Relaxed structures: P63mc CdSe(11-20) on C2/c SrGeO3(10-1)

2 cells of CdSe(11-20) on 1 of SrGeO3(10-1), with [1-100] along [010]; the film is strained by −3.6% and −4.5% in the plane and +4.8% along its normal. The learned potential PET-MAD placed the film on the substrate, for up to three pairs of terminations. DFT then relaxed up to 6 Å on each side of the interface, with the rest of the substrate held and the rest of the film rigid, and the same atoms of each slab alone.

The interface (44 Cd, 24 Ge, 72 O, 44 Se and 24 Sr atoms), relaxed in r2SCAN+rVV10:
208
Lattice="7.2284 0 0 0 13.4565 0 0 0 57.6" pbc="T T F"
O 2.701 3.587 6.532
O 0.887 10.297 6.533
Sr 1.647 1.735 7.677
Sr 1.971 8.466 7.681
Ge 3.21 4.61 7.772
Ge 0.399 11.334 7.771
O 4.993 4.684 8.06
O 5.847 11.419 8.068
O 2.81 6.244 8.173
O 0.81 12.968 8.161
O 6.716 2.321 8.299
O 4.133 9.049 8.295
Ge 6.03 3.668 9.095
Ge 4.813 10.395 9.097
Sr 5.494 0.265 9.222
O 2.51 3.733 9.24
Sr 5.349 6.991 9.218
O 1.106 10.461 9.238
O 2.961 1.074 9.84
O 0.655 7.802 9.84
O 6.78 4.888 10.048
O 4.06 11.611 10.051
O 5.05 2.774 10.328
O 5.793 9.5 10.329
Ge 3.271 2.663 10.448
Ge 0.344 9.392 10.447
Sr 1.723 5.704 10.713
Sr 1.89 12.432 10.711
O 4.278 6.532 11.285
O 6.565 13.261 11.285
O 2.931 3.456 11.929
O 0.683 10.186 11.927
Sr 5.456 4.34 12.431
Sr 5.387 11.068 12.431
Ge 6.877 0.681 12.726
Ge 3.966 7.41 12.726
O 1.442 0.591 12.878
O 2.172 7.319 12.878
O 0.438 5.17 13.069
O 3.176 11.898 13.069
O 6.527 2.285 13.219
O 4.316 9.014 13.219
Sr 1.807 3.048 14.031
Ge 1.121 6.412 14.031
O 4.713 6.412 14.031
Sr 1.807 9.776 14.031
Ge 2.493 13.14 14.031
O 6.129 13.14 14.031
O 4.316 3.811 14.842
O 6.527 10.539 14.842
O 3.176 0.926 14.993
O 0.438 7.654 14.993
O 2.172 5.506 15.184
O 1.442 12.234 15.184
Ge 3.966 5.415 15.335
Ge 6.877 12.143 15.335
Sr 5.387 1.756 15.63
Sr 5.456 8.484 15.63
O 0.677 2.599 16.169
O 2.937 9.327 16.169
O 4.291 6.315 16.766
O 6.552 13.043 16.766
Sr 1.841 0.43 17.304
Sr 1.773 7.158 17.304
Ge 0.352 3.499 17.599
Ge 3.263 10.227 17.599
O 5.786 3.408 17.751
O 5.057 10.136 17.751
O 4.052 1.26 17.942
O 6.79 7.988 17.942
O 0.702 5.103 18.092
O 2.913 11.831 18.092
O 1.099 2.502 18.904
Ge 4.736 2.502 18.904
Sr 5.421 5.866 18.904
O 2.515 9.23 18.904
Ge 6.107 9.23 18.904
Sr 5.421 12.594 18.904
O 2.913 6.628 19.715
O 0.702 13.357 19.715
O 4.052 3.744 19.866
O 6.79 10.472 19.866
O 5.786 1.595 20.057
O 5.057 8.323 20.057
Ge 0.352 1.504 20.209
Ge 3.263 8.233 20.209
Sr 1.841 4.574 20.503
Sr 1.773 11.302 20.503
O 6.508 5.433 21.045
O 4.314 12.168 21.005
O 0.679 2.396 21.64
O 2.936 9.127 21.635
Sr 5.33 3.213 22.219
Sr 5.528 9.93 22.189
Ge 6.881 6.254 22.506
Ge 3.968 12.996 22.467
O 1.43 6.105 22.608
O 2.193 12.854 22.588
O 0.463 10.753 22.913
O 3.158 4.011 22.959
O 4.26 1.129 23.07
O 6.607 7.855 23.088
Sr 1.736 1.93 23.723
Sr 1.891 8.651 23.708
O 4.758 11.961 23.696
O 6.106 5.242 23.768
Ge 1.223 11.984 23.847
Ge 2.397 5.251 23.881
O 4.394 9.339 24.506
O 6.454 2.62 24.586
O 3.083 6.607 24.66
O 0.562 13.336 24.651
O 1.308 4.286 24.918
O 2.307 10.995 24.864
Ge 4.084 10.944 25.039
Ge 6.762 4.223 25.13
Sr 5.621 0.448 25.301
Sr 5.244 7.212 25.313
O 4.795 11.771 26.358
O 6.052 5.048 26.457
Se 2.277 5.143 27.987
Se 4.933 1.742 28.054
Se 5.024 8.581 28.131
Se 1.801 11.907 28.066
Cd 4.789 4.375 28.169
Cd 4.28 11.098 28.402
Cd 2.672 0.741 28.769
Cd 2.798 7.486 28.821
Cd 1.29 4.56 30.325
Cd 5.961 1.095 30.411
Se 5.934 5.171 30.431
Cd 6.021 7.793 30.444
Cd 1 11.276 30.438
Se 5.669 11.939 30.479
Se 1.219 1.917 30.551
Se 1.275 8.634 30.565
Se 4.864 1.858 32.704
Cd 4.777 4.487 32.7
Se 2.249 5.196 32.721
Se 4.875 8.577 32.706
Se 2.145 11.963 32.722
Cd 2.358 1.123 32.789
Cd 2.373 7.808 32.812
Cd 4.651 11.196 32.779
Cd 5.907 1.115 35.005
Se 1.185 1.861 35.004
Cd 1.117 4.479 35.004
Se 5.838 5.225 35.004
Cd 5.907 7.843 35.005
Se 1.185 8.59 35.004
Cd 1.117 11.207 35.004
Se 5.838 11.953 35.004
Cd 2.292 1.115 37.274
Se 4.799 1.861 37.273
Cd 4.731 4.479 37.273
Se 2.223 5.225 37.273
Cd 2.292 7.843 37.274
Se 4.799 8.59 37.273
Cd 4.731 11.207 37.273
Se 2.223 11.953 37.273
Cd 5.907 1.115 39.543
Se 1.185 1.861 39.542
Cd 1.117 4.479 39.542
Se 5.838 5.225 39.542
Cd 5.907 7.843 39.543
Se 1.185 8.59 39.542
Cd 1.117 11.207 39.542
Se 5.838 11.953 39.542
Cd 2.292 1.115 41.812
Se 4.799 1.861 41.811
Cd 4.731 4.479 41.811
Se 2.223 5.225 41.81
Cd 2.292 7.843 41.812
Se 4.799 8.59 41.811
Cd 4.731 11.207 41.811
Se 2.223 11.953 41.81
Cd 5.907 1.115 44.081
Se 1.185 1.861 44.08
Cd 1.117 4.479 44.079
Se 5.838 5.225 44.079
Cd 5.907 7.843 44.081
Se 1.185 8.59 44.08
Cd 1.117 11.207 44.079
Se 5.838 11.953 44.079
Cd 2.352 1.089 46.292
Cd 4.676 4.454 46.293
Cd 2.352 7.817 46.292
Cd 4.676 11.182 46.293
Se 4.855 1.84 46.383
Se 2.17 5.202 46.381
Se 4.855 8.568 46.383
Se 2.17 11.931 46.381
Se 1.249 1.858 48.552
Se 5.772 5.222 48.556
Se 1.249 8.587 48.552
Se 5.772 11.95 48.556
Cd 5.953 1.134 48.712
Cd 1.073 4.499 48.708
Cd 5.953 7.862 48.712
Cd 1.073 11.228 48.708
Cd 2.763 0.74 50.359
Cd 4.263 4.107 50.367
Cd 2.763 7.468 50.359
Cd 4.263 10.835 50.367
Se 5.001 1.761 51.062
Se 2.021 5.124 51.062
Se 5.001 8.489 51.062
Se 2.021 11.852 51.062

The strained slab of P63mc CdSe(11-20) alone (44 Cd and 44 Se atoms), relaxed in r2SCAN+rVV10:
88
Lattice="7.2284 0 0 0 13.4565 0 0 0 38.4" pbc="T T F"
Se 5.015 1.744 7.679
Se 2.03 5.107 7.679
Se 5.015 8.472 7.679
Se 2.029 11.836 7.679
Cd 2.775 0.723 8.384
Cd 4.272 4.09 8.376
Cd 2.775 7.451 8.384
Cd 4.272 10.818 8.376
Cd 5.965 1.117 10.031
Cd 1.083 4.482 10.033
Cd 5.965 7.845 10.031
Cd 1.083 11.21 10.033
Se 1.261 1.842 10.191
Se 5.783 5.205 10.187
Se 1.261 8.57 10.191
Se 5.783 11.933 10.187
Se 4.867 1.822 12.361
Cd 4.686 4.436 12.45
Se 2.18 5.185 12.361
Se 4.867 8.55 12.361
Cd 4.686 11.164 12.45
Se 2.18 11.913 12.361
Cd 2.364 1.071 12.451
Cd 2.364 7.8 12.451
Cd 5.918 1.098 14.664
Se 1.196 1.845 14.663
Cd 1.128 4.462 14.663
Se 5.849 5.208 14.663
Cd 5.918 7.826 14.664
Se 1.196 8.573 14.663
Cd 1.128 11.19 14.663
Se 5.849 11.936 14.663
Cd 2.304 1.098 16.933
Se 4.81 1.845 16.932
Cd 4.742 4.462 16.932
Se 2.234 5.208 16.932
Cd 2.304 7.826 16.933
Se 4.81 8.573 16.932
Cd 4.742 11.19 16.932
Se 2.234 11.936 16.932
Cd 5.918 1.098 19.202
Se 1.196 1.845 19.201
Cd 1.128 4.462 19.201
Se 5.849 5.208 19.201
Cd 5.918 7.826 19.202
Se 1.196 8.573 19.201
Cd 1.128 11.19 19.201
Se 5.849 11.936 19.201
Cd 2.304 1.098 21.471
Se 4.81 1.845 21.47
Cd 4.742 4.462 21.47
Se 2.234 5.208 21.469
Cd 2.304 7.826 21.471
Se 4.81 8.573 21.47
Cd 4.742 11.19 21.47
Se 2.234 11.936 21.469
Cd 5.918 1.098 23.74
Se 1.196 1.845 23.739
Cd 1.128 4.462 23.738
Se 5.849 5.208 23.738
Cd 5.918 7.826 23.74
Se 1.196 8.573 23.739
Cd 1.128 11.19 23.738
Se 5.849 11.936 23.738
Cd 2.363 1.072 25.951
Se 4.866 1.823 26.042
Cd 4.687 4.437 25.952
Se 2.181 5.186 26.04
Cd 2.363 7.8 25.951
Se 4.866 8.551 26.042
Cd 4.687 11.165 25.952
Se 2.181 11.914 26.04
Se 1.26 1.842 28.211
Se 5.784 5.205 28.215
Se 1.26 8.57 28.211
Se 5.784 11.933 28.215
Cd 5.964 1.117 28.371
Cd 1.084 4.483 28.367
Cd 5.964 7.846 28.371
Cd 1.084 11.211 28.367
Cd 2.773 0.723 30.018
Cd 4.274 4.09 30.026
Cd 2.773 7.451 30.018
Cd 4.274 10.819 30.026
Se 5.012 1.744 30.721
Se 2.032 5.107 30.721
Se 5.012 8.473 30.721
Se 2.032 11.835 30.721
